Relaxed structures from a DFT study of Y on Al's site at the 1/2⟨110⟩ edge dislocation in Al (Fm-3m)

They can include metastable forms and reference structures, such as a clean host or a free molecule. Learned potentials proposed many of the starting structures, and made any amorphous part.

The defect in the dipole's cell (Al743Y), relaxed in PBEsol with the first 500 atoms held:
744
Lattice="44.2214 0 0 0.0733 27.8419 2.4589 0 0 9.8355" pbc="T T T"
Al 5.705 1.381 0.748
Al 17.616 1.38 0.744
Al 8.663 1.494 0.717
Al 11.652 1.538 0.703
Al 14.649 1.497 0.713
Al 35.269 0.74 0.849
Al 29.39 0.795 0.841
Al 38.201 0.826 0.834
Al 26.454 0.918 0.82
Al 41.128 0.952 0.814
Al 23.516 1.069 0.798
Al 44.054 1.094 0.795
Al 2.763 1.239 0.775
Al 20.571 1.227 0.774
Al 29.549 7.71 0.784
Al 26.724 7.805 0.781
Al 23.913 7.932 0.781
Al 43.688 7.966 0.775
Al 2.254 8.104 0.787
Al 21.132 8.079 0.795
Al 18.395 8.247 0.841
Al 4.997 8.258 0.827
Al 32.329 0.727 0.852
Al 7.69 8.405 0.917
Al 15.707 8.394 0.939
Al 10.361 8.413 1.019
Al 13.035 8.398 1.031
Al 7.086 3.719 1.524
Al 16.238 3.718 1.517
Al 10.112 3.793 1.476
Al 13.195 3.79 1.47
Al 33.798 3.027 1.644
Al 27.994 3.139 1.628
Al 30.898 3.052 1.641
Al 36.697 3.073 1.636
Al 39.597 3.172 1.621
Al 25.085 3.265 1.61
Al 42.499 3.298 1.605
Al 1.188 3.435 1.587
Al 22.164 3.411 1.589
Al 4.118 3.578 1.564
Al 19.221 3.568 1.561
Al 25.406 10.202 1.598
Al 22.637 10.352 1.61
Al 3.505 10.539 1.625
Al 19.889 10.521 1.634
Al 22.864 17.443 1.628
Al 20.097 17.596 1.641
Al 6.101 17.719 1.649
Al 17.312 17.719 1.646
Al 8.904 17.8 1.65
Al 11.71 17.828 1.65
Al 14.514 17.8 1.649
Al 6.241 10.697 1.658
Al 17.155 10.689 1.668
Al 8.977 10.79 1.696
Al 11.7 10.8 1.716
Al 14.421 10.78 1.704
Al 11.655 6.036 2.095
Al 8.524 6.027 2.199
Al 14.783 6.018 2.173
Al 5.454 5.922 2.335
Al 17.883 5.912 2.322
Al 32.364 5.342 2.441
Al 29.497 5.393 2.436
Al 35.23 5.352 2.439
Al 38.097 5.42 2.431
Al 26.625 5.492 2.425
Al 40.967 5.527 2.42
Al 23.745 5.62 2.411
Al 43.842 5.652 2.407
Al 2.512 5.784 2.388
Al 20.845 5.761 2.386
Al 24.095 12.63 2.425
Al 21.346 12.799 2.448
Al 24.37 19.717 2.442
Al 1.468 26.739 2.443
Al 22.008 26.727 2.445
Al 4.394 26.88 2.424
Al 19.069 26.879 2.423
Al 7.321 27.003 2.404
Al 16.133 27.007 2.401
Al 4.802 12.976 2.467
Al 18.598 12.964 2.473
Al 7.563 13.094 2.491
Al 10.326 13.146 2.512
Al 13.083 13.143 2.515
Al 15.841 13.085 2.497
Al 21.592 19.866 2.459
Al 4.633 19.992 2.464
Al 18.784 19.995 2.46
Al 7.463 20.091 2.46
Al 10.297 20.148 2.455
Al 13.13 20.15 2.454
Al 15.961 20.096 2.456
Al 27.911 26.417 2.5
Al 24.955 26.569 2.469
Al 22.045 1.147 3.245
Al 1.297 1.166 3.244
Al 4.233 1.311 3.221
Al 19.095 1.305 3.219
Al 7.181 1.444 3.191
Al 16.135 1.446 3.186
Al 10.153 1.526 3.166
Al 13.155 1.528 3.164
Al 28.135 7.753 3.241
Al 25.316 7.866 3.239
Al 0.865 8.034 3.237
Al 22.517 8.003 3.244
Al 33.799 0.723 3.311
Al 30.859 0.752 3.307
Al 36.736 0.776 3.302
Al 27.922 0.852 3.29
Al 39.665 0.886 3.283
Al 24.986 0.992 3.268
Al 42.591 1.023 3.263
Al 3.632 8.179 3.261
Al 19.757 8.16 3.271
Al 6.349 8.34 3.325
Al 17.047 8.333 3.343
Al 22.78 15.08 3.26
Al 20.027 15.244 3.281
Al 6.145 15.385 3.292
Al 17.263 15.379 3.293
Al 8.927 15.467 3.3
Al 11.709 15.494 3.305
Al 14.488 15.464 3.302
Al 26.151 21.96 3.344
Al 23.22 22.108 3.301
Al 3.112 22.243 3.283
Al 20.329 22.245 3.282
Al 5.983 22.359 3.272
Al 8.851 22.444 3.263
Al 14.583 22.448 3.261
Al 17.453 22.364 3.269
Al 11.717 22.477 3.258
Al 9.027 8.428 3.433
Al 11.697 8.394 3.499
Al 14.37 8.41 3.452
Al 11.652 3.796 3.923
Al 2.65 3.506 4.036
Al 20.697 3.488 4.035
Al 17.735 3.647 4
Al 5.596 3.651 4.005
Al 8.59 3.769 3.958
Al 14.726 3.768 3.95
Al 32.348 3.03 4.102
Al 35.247 3.042 4.1
Al 29.447 3.089 4.094
Al 38.147 3.118 4.088
Al 26.541 3.199 4.078
Al 41.047 3.233 4.072
Al 23.627 3.337 4.059
Al 43.952 3.366 4.055
Al 26.798 10.138 4.054
Al 24.019 10.274 4.062
Al 21.261 10.434 4.079
Al 2.13 10.458 4.072
Al 4.874 10.62 4.099
Al 18.521 10.609 4.109
Al 15.787 10.747 4.146
Al 7.609 10.757 4.136
Al 24.239 17.359 4.075
Al 21.483 17.522 4.095
Al 4.702 17.663 4.107
Al 18.706 17.662 4.103
Al 7.502 17.765 4.108
Al 10.307 17.821 4.109
Al 13.113 17.821 4.108
Al 15.914 17.766 4.107
Al 24.828 24.307 4.126
Al 1.567 24.467 4.101
Al 21.895 24.46 4.102
Al 4.472 24.598 4.084
Al 18.979 24.6 4.082
Al 7.372 24.71 4.068
Al 16.072 24.715 4.065
Al 10.271 24.779 4.057
Al 13.17 24.782 4.056
Al 10.341 10.801 4.169
Al 13.059 10.794 4.173
Al 10.096 6.039 4.586
Al 13.213 6.032 4.57
Al 6.968 5.985 4.738
Al 16.353 5.978 4.715
Al 19.376 5.836 4.822
Al 3.973 5.853 4.828
Al 11.724 27.094 4.846
Al 33.797 5.339 4.899
Al 28.062 5.438 4.89
Al 30.931 5.361 4.898
Al 36.663 5.38 4.894
Al 39.532 5.47 4.885
Al 25.187 5.554 4.878
Al 42.403 5.588 4.873
Al 1.063 5.718 4.858
Al 22.299 5.689 4.859
Al 25.473 12.552 4.875
Al 22.72 12.714 4.894
Al 3.424 12.899 4.914
Al 19.973 12.884 4.919
Al 6.181 13.042 4.938
Al 17.221 13.032 4.944
Al 22.986 19.793 4.912
Al 20.191 19.933 4.919
Al 6.047 20.046 4.921
Al 17.374 20.05 4.917
Al 8.88 20.126 4.916
Al 14.546 20.129 4.914
Al 11.713 20.156 4.913
Al 26.432 26.49 4.943
Al 23.481 26.648 4.915
Al 44.226 26.667 4.911
Al 2.931 26.811 4.892
Al 20.538 26.804 4.893
Al 5.857 26.946 4.872
Al 17.601 26.947 4.871
Al 8.787 27.05 4.854
Al 14.664 27.054 4.852
Al 8.945 13.128 4.961
Al 14.462 13.121 4.967
Al 11.705 13.151 4.976
Al 29.393 26.355 4.975
Al 8.663 1.494 5.635
Al 11.652 1.538 5.621
Al 14.649 1.497 5.631
Al 26.454 0.919 5.738
Al 41.128 0.952 5.732
Al 23.516 1.069 5.716
Al 44.054 1.094 5.713
Al 2.763 1.239 5.692
Al 20.571 1.227 5.692
Al 5.705 1.381 5.666
Al 17.616 1.38 5.662
Al 29.549 7.71 5.702
Al 26.724 7.805 5.698
Al 23.913 7.932 5.698
Al 43.688 7.966 5.693
Al 2.254 8.104 5.704
Al 21.132 8.079 5.712
Al 4.997 8.258 5.745
Al 24.154 14.994 5.707
Al 21.405 15.164 5.73
Al 4.758 15.325 5.746
Al 18.647 15.317 5.747
Al 21.772 22.178 5.749
Al 4.548 22.304 5.736
Al 18.89 22.308 5.734
Al 7.418 22.407 5.726
Al 16.018 22.412 5.723
Al 10.284 22.468 5.719
Al 13.15 22.47 5.718
Al 32.329 0.727 5.77
Al 35.269 0.74 5.767
Al 29.39 0.795 5.759
Al 38.201 0.826 5.752
Al 18.395 8.247 5.759
Al 7.69 8.405 5.835
Al 7.536 15.433 5.756
Al 15.876 15.428 5.757
Al 10.318 15.488 5.762
Al 13.099 15.486 5.763
Al 24.678 22.036 5.776
Al 10.361 8.413 5.937
Al 13.035 8.397 5.948
Al 15.707 8.394 5.856
Al 7.086 3.719 6.442
Al 16.238 3.718 6.435
Al 10.112 3.792 6.393
Al 13.195 3.789 6.388
Al 27.994 3.139 6.546
Al 39.597 3.172 6.539
Al 25.085 3.265 6.528
Al 42.499 3.298 6.522
Al 1.188 3.435 6.505
Al 22.164 3.411 6.507
Al 4.118 3.578 6.481
Al 19.221 3.568 6.479
Al 25.406 10.202 6.516
Al 22.637 10.352 6.528
Al 3.505 10.539 6.543
Al 22.864 17.443 6.545
Al 20.435 24.532 6.55
Al 5.922 24.658 6.534
Al 17.525 24.662 6.532
Al 8.822 24.752 6.52
Al 11.72 24.79 6.514
Al 14.621 24.756 6.518
Al 33.798 3.027 6.561
Al 30.898 3.052 6.558
Al 36.697 3.073 6.554
Al 19.889 10.521 6.552
Al 6.241 10.697 6.576
Al 17.155 10.689 6.586
Al 8.977 10.79 6.614
Al 11.7 10.8 6.634
Al 14.421 10.78 6.622
Al 20.097 17.596 6.559
Al 6.101 17.719 6.567
Al 17.312 17.719 6.564
Al 8.904 17.8 6.567
Al 11.71 17.828 6.567
Al 14.514 17.8 6.566
Al 26.307 24.227 6.601
Al 23.359 24.385 6.572
Al 3.02 24.534 6.551
Al 11.655 6.036 7.013
Al 8.525 6.027 7.116
Al 14.782 6.018 7.09
Al 17.883 5.912 7.24
Al 38.097 5.42 7.349
Al 26.625 5.492 7.343
Al 40.967 5.527 7.338
Al 23.745 5.62 7.328
Al 43.842 5.652 7.325
Al 2.512 5.784 7.306
Al 20.845 5.761 7.304
Al 5.454 5.922 7.253
Al 24.095 12.63 7.343
Al 4.394 26.88 7.342
Al 19.069 26.879 7.341
Al 7.321 27.003 7.321
Al 16.133 27.007 7.319
Al 10.255 27.081 7.307
Al 13.195 27.084 7.307
Al 32.364 5.342 7.358
Al 29.497 5.393 7.354
Al 35.23 5.352 7.356
Al 21.346 12.799 7.365
Al 4.802 12.976 7.385
Al 18.598 12.964 7.391
Al 7.563 13.094 7.408
Al 10.326 13.146 7.43
Al 13.083 13.143 7.433
Al 15.841 13.085 7.415
Al 24.37 19.717 7.36
Al 21.592 19.866 7.376
Al 4.633 19.992 7.382
Al 18.784 19.995 7.377
Al 7.463 20.091 7.377
Al 10.297 20.148 7.373
Al 13.13 20.15 7.372
Al 15.961 20.096 7.374
Al 27.911 26.417 7.418
Al 24.955 26.569 7.387
Al 1.468 26.739 7.361
Al 22.008 26.727 7.363
Al 4.233 1.311 8.139
Al 19.095 1.305 8.136
Al 7.181 1.444 8.108
Al 16.135 1.446 8.104
Al 10.153 1.526 8.083
Al 13.154 1.528 8.081
Al 33.799 0.723 8.229
Al 30.859 0.752 8.224
Al 36.736 0.776 8.219
Al 27.922 0.852 8.207
Al 39.665 0.886 8.2
Al 24.986 0.992 8.185
Al 42.591 1.023 8.18
Al 22.045 1.147 8.163
Al 1.297 1.166 8.161
Al 28.135 7.753 8.158
Al 25.316 7.866 8.156
Al 0.865 8.034 8.155
Al 22.518 8.003 8.161
Al 3.632 8.179 8.178
Al 19.757 8.159 8.188
Al 6.349 8.34 8.242
Al 22.78 15.08 8.178
Al 20.027 15.244 8.198
Al 6.145 15.385 8.21
Al 17.263 15.379 8.211
Al 8.927 15.467 8.218
Al 11.709 15.494 8.223
Al 14.488 15.464 8.22
Al 23.22 22.108 8.219
Al 3.112 22.243 8.201
Al 20.329 22.245 8.2
Al 5.983 22.359 8.19
Al 8.851 22.444 8.18
Al 14.583 22.448 8.178
Al 17.453 22.364 8.187
Al 11.717 22.477 8.176
Al 17.047 8.334 8.26
Al 26.151 21.96 8.262
Al 9.026 8.428 8.35
Al 11.697 8.394 8.416
Al 14.37 8.41 8.369
Al 11.652 3.796 8.841
Al 17.735 3.647 8.917
Al 5.597 3.651 8.922
Al 8.59 3.769 8.875
Al 14.726 3.768 8.867
Al 32.348 3.03 9.02
Al 35.247 3.042 9.017
Al 29.447 3.089 9.011
Al 38.147 3.118 9.005
Al 26.541 3.199 8.996
Al 41.047 3.233 8.989
Al 23.627 3.337 8.976
Al 43.952 3.366 8.972
Al 2.649 3.506 8.953
Al 20.697 3.488 8.953
Al 26.798 10.138 8.971
Al 24.019 10.274 8.979
Al 21.261 10.434 8.996
Al 2.13 10.458 8.99
Al 4.874 10.62 9.017
Al 18.522 10.609 9.026
Al 24.239 17.359 8.993
Al 21.483 17.522 9.012
Al 4.702 17.663 9.024
Al 18.706 17.662 9.021
Al 7.502 17.765 9.025
Al 10.307 17.821 9.026
Al 13.113 17.821 9.025
Al 15.914 17.766 9.024
Al 24.828 24.307 9.044
Al 1.567 24.467 9.018
Al 21.895 24.46 9.019
Al 4.472 24.598 9.001
Al 18.979 24.6 8.999
Al 7.372 24.71 8.985
Al 16.072 24.715 8.983
Al 10.271 24.779 8.975
Al 13.17 24.782 8.974
Al 15.787 10.747 9.063
Al 7.609 10.757 9.053
Al 10.341 10.801 9.086
Al 13.059 10.794 9.09
Al 10.095 6.039 9.503
Al 13.213 6.032 9.488
Al 16.352 5.978 9.631
Al 19.376 5.836 9.739
Al 3.973 5.853 9.745
Al 6.968 5.985 9.654
Al 33.797 5.339 9.816
Al 28.062 5.438 9.807
Al 30.931 5.361 9.815
Al 36.663 5.38 9.811
Al 39.532 5.47 9.802
Al 25.187 5.554 9.795
Al 42.403 5.588 9.79
Al 1.063 5.718 9.775
Al 22.299 5.689 9.777
Al 25.473 12.552 9.792
Al 22.72 12.714 9.812
Al 3.424 12.899 9.832
Al 19.973 12.884 9.837
Al 22.986 19.793 9.829
Al 20.191 19.933 9.836
Al 6.047 20.046 9.838
Al 17.374 20.05 9.834
Al 8.88 20.126 9.833
Al 14.546 20.129 9.831
Al 11.713 20.156 9.83
Al 23.481 26.648 9.833
Al 44.226 26.667 9.828
Al 2.931 26.811 9.81
Al 20.538 26.804 9.81
Al 5.857 26.946 9.79
Al 17.601 26.948 9.788
Al 8.787 27.05 9.771
Al 11.724 27.094 9.764
Al 14.664 27.054 9.77
Al 6.181 13.042 9.855
Al 17.221 13.032 9.861
Al 8.945 13.128 9.878
Al 14.462 13.122 9.884
Al 11.705 13.151 9.893
Al 29.393 26.355 9.893
Al 26.432 26.49 9.86
Al 24.154 14.994 10.624
Al 21.405 15.164 10.648
Al 7.418 22.407 10.643
Al 16.018 22.412 10.64
Al 10.284 22.468 10.636
Al 13.15 22.47 10.635
Al 4.758 15.325 10.664
Al 18.647 15.317 10.664
Al 7.536 15.433 10.673
Al 15.876 15.428 10.674
Al 10.318 15.488 10.68
Al 13.099 15.486 10.681
Al 24.677 22.036 10.693
Al 21.772 22.178 10.667
Al 4.548 22.304 10.654
Al 18.89 22.308 10.651
Al 17.525 24.662 11.449
Al 8.822 24.751 11.437
Al 11.72 24.79 11.431
Al 14.621 24.756 11.435
Al 26.307 24.227 11.519
Al 23.359 24.385 11.489
Al 3.02 24.534 11.468
Al 20.435 24.532 11.468
Al 5.922 24.658 11.452
Al 10.255 27.081 12.225
Al 13.195 27.084 12.224
Al 32.38 7.66 0.787
Al 35.214 7.668 0.785
Al 38.045 7.731 0.779
Al 40.875 7.834 0.776
Al 31.036 17.03 1.531
Al 33.691 17.029 1.525
Y 36.536 17.153 1.518
Al 30.99 10.004 1.59
Al 33.795 9.986 1.587
Al 36.601 10.027 1.585
Al 28.193 10.081 1.592
Al 39.407 10.104 1.587
Al 42.201 10.226 1.594
Al 0.753 10.377 1.604
Al 28.319 17.105 1.566
Al 39.388 17.12 1.605
Al 25.601 17.27 1.602
Al 42.053 17.291 1.617
Al 0.562 17.453 1.637
Al 3.317 17.599 1.645
Al 32.413 19.449 2.21
Al 35.083 19.559 2.232
Al 29.76 19.41 2.278
Al 32.394 12.318 2.395
Al 35.179 12.329 2.391
Al 29.619 12.369 2.401
Al 37.976 12.382 2.399
Al 26.852 12.478 2.409
Al 40.759 12.492 2.414
Al 43.522 12.644 2.427
Al 2.051 12.814 2.444
Al 27.086 19.543 2.387
Al 37.858 19.602 2.351
Al 40.555 19.574 2.422
Al 43.275 19.725 2.451
Al 1.831 19.869 2.465
Al 30.871 26.315 2.531
Al 33.87 26.292 2.541
Al 36.865 26.334 2.523
Al 39.827 26.46 2.492
Al 42.761 26.593 2.463
Al 30.962 7.677 3.243
Al 33.796 7.657 3.244
Al 36.63 7.696 3.24
Al 39.463 7.777 3.236
Al 42.287 7.895 3.232
Al 31.022 14.674 3.191
Al 33.783 14.659 3.172
Al 36.558 14.662 3.204
Al 28.269 14.761 3.211
Al 39.333 14.77 3.213
Al 25.521 14.908 3.235
Al 42.098 14.917 3.245
Al 0.625 15.09 3.267
Al 3.379 15.253 3.281
Al 41.543 21.986 3.332
Al 0.233 22.114 3.3
Al 29.198 21.824 3.468
Al 38.566 21.918 3.457
Al 32.313 21.804 3.606
Al 35.451 21.828 3.606
Al 32.391 9.984 4.049
Al 35.199 9.992 4.043
Al 38.004 10.051 4.043
Al 40.809 10.157 4.05
Al 32.397 17.014 3.99
Al 35.106 17.006 4.048
Al 29.69 17.052 4.003
Al 26.965 17.182 4.046
Al 29.588 10.035 4.051
Al 43.593 10.298 4.058
Al 37.951 17.069 4.077
Al 40.678 17.199 4.071
Al 43.399 17.372 4.085
Al 1.931 17.529 4.104
Al 42.878 24.331 4.122
Al 30.803 24.047 4.22
Al 33.865 24.042 4.24
Al 27.794 24.148 4.166
Al 36.941 24.085 4.207
Al 39.95 24.207 4.167
Al 31.101 19.415 4.693
Al 33.775 19.437 4.666
Al 36.467 19.376 4.705
Al 33.785 12.307 4.847
Al 36.577 12.334 4.847
Al 28.434 19.459 4.795
Al 39.17 19.514 4.836
Al 31.004 12.335 4.858
Al 28.233 12.417 4.865
Al 39.37 12.424 4.859
Al 42.143 12.565 4.879
Al 0.677 12.73 4.895
Al 25.736 19.635 4.881
Al 41.889 19.656 4.903
Al 0.429 19.799 4.919
Al 3.229 19.934 4.926
Al 41.299 26.527 4.941
Al 32.367 26.293 4.998
Al 35.371 26.31 4.99
Al 38.348 26.395 4.97
Al 35.165 14.644 5.632
Al 32.405 14.66 5.638
Al 37.951 14.703 5.65
Al 32.381 7.66 5.703
Al 35.213 7.669 5.703
Al 38.047 7.729 5.698
Al 40.875 7.833 5.692
Al 29.65 14.713 5.659
Al 26.898 14.829 5.682
Al 40.718 14.839 5.686
Al 43.468 15.008 5.715
Al 1.998 15.175 5.734
Al 1.676 22.181 5.748
Al 40.074 21.918 5.835
Al 43.006 22.051 5.769
Al 27.656 21.883 5.852
Al 30.77 21.795 6.017
Al 36.992 21.802 5.979
Al 33.879 21.797 6.064
Al 31.063 17.028 6.446
Al 33.774 17.017 6.433
Al 36.524 17.02 6.44
Al 30.988 10.002 6.509
Al 33.795 9.981 6.505
Al 36.602 10.012 6.503
Al 28.191 10.08 6.511
Al 39.407 10.098 6.505
Al 42.204 10.223 6.51
Al 0.756 10.374 6.522
Al 28.333 17.106 6.484
Al 39.296 17.126 6.484
Al 25.604 17.272 6.52
Al 42.019 17.29 6.535
Al 0.545 17.452 6.555
Al 3.314 17.599 6.564
Al 38.441 24.11 6.639
Al 41.413 24.257 6.602
Al 0.115 24.399 6.57
Al 32.337 24.034 6.696
Al 29.296 24.081 6.652
Al 35.414 24.054 6.674
Al 32.444 19.416 7.116
Al 35.134 19.436 7.129
Al 29.772 19.409 7.197
Al 37.824 19.425 7.216
Al 32.399 12.316 7.311
Al 35.185 12.315 7.299
Al 29.621 12.37 7.32
Al 37.969 12.375 7.304
Al 26.852 12.479 7.327
Al 40.754 12.487 7.327
Al 43.519 12.645 7.343
Al 27.094 19.546 7.304
Al 40.519 19.568 7.333
Al 2.051 12.816 7.362
Al 43.263 19.73 7.371
Al 1.825 19.869 7.382
Al 36.865 26.34 7.434
Al 39.822 26.45 7.409
Al 42.764 26.596 7.383
Al 30.873 26.313 7.45
Al 33.871 26.289 7.453
Al 42.285 7.895 8.15
Al 31.03 14.68 8.104
Al 33.786 14.653 8.08
Al 36.554 14.674 8.089
Al 28.276 14.765 8.13
Al 39.337 14.76 8.111
Al 30.964 7.677 8.161
Al 33.796 7.655 8.163
Al 36.63 7.691 8.16
Al 39.462 7.776 8.154
Al 25.524 14.908 8.15
Al 42.093 14.92 8.156
Al 0.619 15.095 8.185
Al 3.378 15.253 8.198
Al 0.235 22.117 8.215
Al 41.543 21.973 8.257
Al 29.204 21.82 8.392
Al 38.54 21.827 8.358
Al 32.333 21.779 8.513
Al 35.402 21.835 8.473
Al 35.121 17.021 8.813
Al 37.936 17.045 8.829
Al 32.402 17.02 8.886
Al 29.693 17.057 8.926
Al 29.59 10.035 8.968
Al 32.392 9.985 8.965
Al 35.197 9.993 8.964
Al 38.005 10.054 8.965
Al 40.807 10.155 8.966
Al 43.591 10.297 8.973
Al 26.965 17.182 8.959
Al 40.671 17.197 8.964
Al 43.395 17.375 9.008
Al 1.93 17.529 9.016
Al 42.874 24.325 9.041
Al 30.811 24.039 9.138
Al 27.794 24.147 9.081
Al 36.94 24.078 9.106
Al 39.926 24.175 9.07
Al 33.867 24.047 9.154
Al 31.1 19.414 9.604
Al 33.784 19.405 9.579
Al 36.475 19.542 9.578
Al 28.43 19.462 9.714
Al 31.013 12.337 9.771
Al 33.789 12.312 9.766
Al 36.576 12.348 9.76
Al 28.237 12.421 9.779
Al 39.365 12.427 9.778
Al 42.136 12.562 9.791
Al 0.673 12.733 9.81
Al 39.154 19.421 9.765
Al 25.734 19.634 9.796
Al 41.885 19.653 9.814
Al 0.431 19.802 9.837
Al 3.23 19.933 9.841
Al 32.365 26.295 9.915
Al 35.374 26.3 9.908
Al 38.346 26.389 9.882
Al 41.294 26.521 9.852
Al 35.148 14.649 10.536
Al 29.649 14.717 10.578
Al 32.395 14.657 10.557
Al 37.972 14.692 10.554
Al 26.895 14.829 10.598
Al 40.731 14.829 10.604
Al 43.472 15.009 10.635
Al 2.002 15.174 10.65
Al 40.049 21.886 10.747
Al 43.005 22.047 10.688
Al 1.674 22.181 10.666
Al 27.651 21.885 10.771
Al 30.775 21.793 10.933
Al 36.987 21.896 10.871
Al 33.858 21.808 10.965
Al 41.403 24.249 11.508
Al 0.112 24.397 11.487
Al 32.332 24.042 11.615
Al 29.291 24.083 11.566
Al 35.394 24.055 11.607
Al 38.462 24.134 11.554
